Relaxed structures: R-3m SrSn2As2(0001) on Pbca ZnSb(100)

4 cells of SrSn2As2(0001) on 1 of ZnSb(100), with [10-10] along [010]; the film is strained by +5.0% and −4.3% in the plane and −0.1% along its normal. The learned potential PET-MAD placed the film on the substrate, for up to three pairs of terminations. DFT then relaxed up to 6 Å on each side of the interface, with the rest of the substrate held and the rest of the film rigid, and the same atoms of each slab alone.

The interface (16 As, 32 Sb, 16 Sn, 8 Sr and 32 Zn atoms), relaxed in r2SCAN+rVV10:
104
Lattice="7.6915 0 0 0 8.0971 0 0 0 56" pbc="T T F"
Sb 7.013 0.849 7.088
Sb 4.516 4.879 7.08
Zn 0.891 2.4 8.406
Zn 2.954 6.443 8.4
Zn 5.024 1.188 8.746
Zn 6.511 5.238 8.736
Sb 3.299 3.208 9.042
Sb 0.543 7.261 9.037
Sb 7.036 3.211 10.474
Sb 4.499 7.255 10.475
Zn 0.803 1.007 11.136
Zn 3.041 5.053 11.138
Zn 4.645 3.007 11.592
Zn 6.894 7.056 11.588
Sb 3.206 0.886 12.247
Sb 0.639 4.934 12.247
Sb 7.052 0.886 13.582
Sb 4.485 4.934 13.582
Zn 0.808 3.025 14.222
Zn 3.038 7.073 14.222
Zn 4.654 1.024 14.704
Zn 6.884 5.072 14.704
Sb 3.206 3.163 15.344
Sb 0.639 7.211 15.344
Sb 7.052 3.163 16.679
Sb 4.485 7.211 16.679
Zn 0.808 1.024 17.319
Zn 3.038 5.072 17.319
Zn 4.654 3.025 17.801
Zn 6.884 7.073 17.801
Sb 3.206 0.886 18.441
Sb 0.639 4.934 18.441
Sb 7.052 0.886 19.776
Sb 4.485 4.934 19.776
Zn 0.808 3.025 20.416
Zn 3.038 7.073 20.416
Zn 4.654 1.024 20.898
Zn 6.884 5.072 20.898
Sb 3.206 3.163 21.538
Sb 0.639 7.211 21.538
Sb 7.052 3.163 22.873
Sb 4.485 7.211 22.873
Zn 0.808 1.024 23.513
Zn 3.038 5.072 23.513
Zn 4.654 3.025 23.995
Zn 6.884 7.073 23.995
Sb 3.206 0.886 24.635
Sb 0.639 4.934 24.635
Sb 7.017 0.904 25.923
Sb 4.509 4.957 25.928
Zn 0.736 3.02 26.614
Zn 3.095 7.072 26.628
Zn 4.66 1.016 27.131
Zn 6.877 5.071 27.114
Sb 3.17 3.21 27.65
Sb 0.662 7.268 27.671
Sb 7.107 3.249 29.162
Sb 4.423 7.327 29.208
Zn 2.772 5.25 29.378
Zn 1.05 1.165 29.46
Zn 4.681 2.615 29.83
Zn 6.838 6.665 29.858
Sb 0.759 5.011 31.012
Sb 3.103 1.002 31.091
Sn 5.686 0.709 33.307
Sn 5.759 4.737 33.389
Sn 1.919 6.785 33.436
Sn 1.89 2.784 33.461
As 4.472 6.786 34.746
As 0.635 0.711 34.758
As 4.468 2.719 34.772
As 0.568 4.77 34.865
Sr 3.118 0.707 36.755
Sr 6.957 2.721 36.77
Sr 3.118 4.756 36.764
Sr 6.956 6.798 36.771
As 5.623 0.708 38.72
As 1.778 2.732 38.72
As 5.623 4.757 38.72
As 1.778 6.781 38.72
Sn 0.514 0.707 40.072
Sn 4.36 2.731 40.072
Sn 0.514 4.755 40.072
Sn 4.36 6.78 40.072
Sn 3.004 0.707 42.306
Sn 6.849 2.731 42.306
Sn 3.004 4.756 42.306
Sn 6.849 6.78 42.306
As 5.596 0.707 43.664
As 1.75 2.731 43.664
As 5.596 4.755 43.664
As 1.75 6.78 43.664
Sr 0.406 0.708 45.628
Sr 4.252 2.732 45.628
Sr 0.406 4.756 45.628
Sr 4.252 6.78 45.628
As 2.919 0.711 47.554
As 6.764 2.735 47.554
As 2.919 4.76 47.554
As 6.764 6.784 47.554
Sn 5.475 0.711 48.935
Sn 1.629 2.735 48.935
Sn 5.475 4.76 48.935
Sn 1.629 6.784 48.935

The slab of Pbca ZnSb(100) alone (32 Sb and 32 Zn atoms), relaxed in r2SCAN+rVV10:
64
Lattice="7.6915 0 0 0 8.0971 0 0 0 38.4" pbc="T T F"
Sb 7.013 0.849 7.194
Sb 4.516 4.879 7.186
Zn 0.891 2.4 8.512
Zn 2.954 6.443 8.506
Zn 6.511 5.238 8.842
Zn 5.024 1.188 8.853
Sb 3.299 3.208 9.148
Sb 0.543 7.261 9.143
Sb 7.036 3.211 10.58
Sb 4.499 7.255 10.581
Zn 0.803 1.007 11.242
Zn 3.041 5.053 11.244
Zn 4.645 3.007 11.698
Zn 6.894 7.056 11.694
Sb 3.206 0.886 12.354
Sb 0.639 4.934 12.354
Sb 7.052 0.886 13.688
Sb 4.485 4.934 13.688
Zn 0.808 3.025 14.328
Zn 3.038 7.073 14.328
Zn 4.654 1.024 14.81
Zn 6.884 5.072 14.81
Sb 3.206 3.163 15.45
Sb 0.639 7.211 15.45
Sb 7.052 3.163 16.785
Sb 4.485 7.211 16.785
Zn 0.808 1.024 17.425
Zn 3.038 5.072 17.425
Zn 4.654 3.025 17.907
Zn 6.884 7.073 17.907
Sb 3.206 0.886 18.547
Sb 0.639 4.934 18.547
Sb 7.052 0.886 19.882
Sb 4.485 4.934 19.882
Zn 0.808 3.025 20.522
Zn 3.038 7.073 20.522
Zn 4.654 1.024 21.004
Zn 6.884 5.072 21.004
Sb 3.206 3.163 21.645
Sb 0.639 7.211 21.645
Sb 7.052 3.163 22.979
Sb 4.485 7.211 22.979
Zn 0.808 1.024 23.619
Zn 3.038 5.072 23.619
Zn 4.654 3.025 24.101
Zn 6.884 7.073 24.101
Sb 3.206 0.886 24.742
Sb 0.639 4.934 24.742
Sb 7.015 0.901 26.041
Sb 4.52 4.95 26.04
Zn 0.78 2.998 26.718
Zn 3.063 7.046 26.719
Zn 4.629 0.985 27.215
Zn 6.904 5.035 27.214
Sb 3.192 3.225 27.786
Sb 0.65 7.273 27.786
Sb 7.152 3.212 29.291
Sb 4.38 7.26 29.293
Zn 1.198 1.174 29.562
Zn 2.643 5.222 29.563
Zn 4.717 2.461 29.891
Zn 6.816 6.511 29.893
Sb 3.192 0.882 31.229
Sb 0.648 4.928 31.229

The strained slab of R-3m SrSn2As2(0001) alone (16 As, 16 Sn and 8 Sr atoms), relaxed in r2SCAN+rVV10:
40
Lattice="7.6915 0 0 0 8.0971 0 0 0 28.8" pbc="T T F"
Sn 5.742 0.72 6.609
Sn 1.896 2.744 6.609
Sn 5.742 4.768 6.609
Sn 1.897 6.793 6.609
As 0.615 0.72 7.998
As 4.461 2.744 7.998
As 0.615 4.768 7.998
As 4.461 6.793 7.998
Sr 3.117 0.72 9.958
Sr 6.963 2.744 9.958
Sr 3.117 4.768 9.958
Sr 6.963 6.793 9.958
As 5.627 0.72 11.931
As 1.781 2.744 11.931
As 5.627 4.768 11.931
As 1.781 6.793 11.931
Sn 0.518 0.719 13.283
Sn 4.364 2.743 13.283
Sn 0.518 4.767 13.283
Sn 4.364 6.792 13.283
Sn 3.007 0.719 15.517
Sn 6.853 2.743 15.517
Sn 3.007 4.768 15.517
Sn 6.853 6.792 15.517
As 5.6 0.719 16.875
As 1.754 2.743 16.875
As 5.6 4.767 16.875
As 1.754 6.792 16.875
Sr 0.41 0.72 18.839
Sr 4.256 2.744 18.839
Sr 0.41 4.768 18.839
Sr 4.256 6.792 18.839
As 2.923 0.723 20.764
As 6.768 2.747 20.764
As 2.923 4.771 20.764
As 6.768 6.796 20.764
Sn 5.479 0.723 22.146
Sn 1.633 2.747 22.146
Sn 5.479 4.771 22.146
Sn 1.633 6.796 22.146
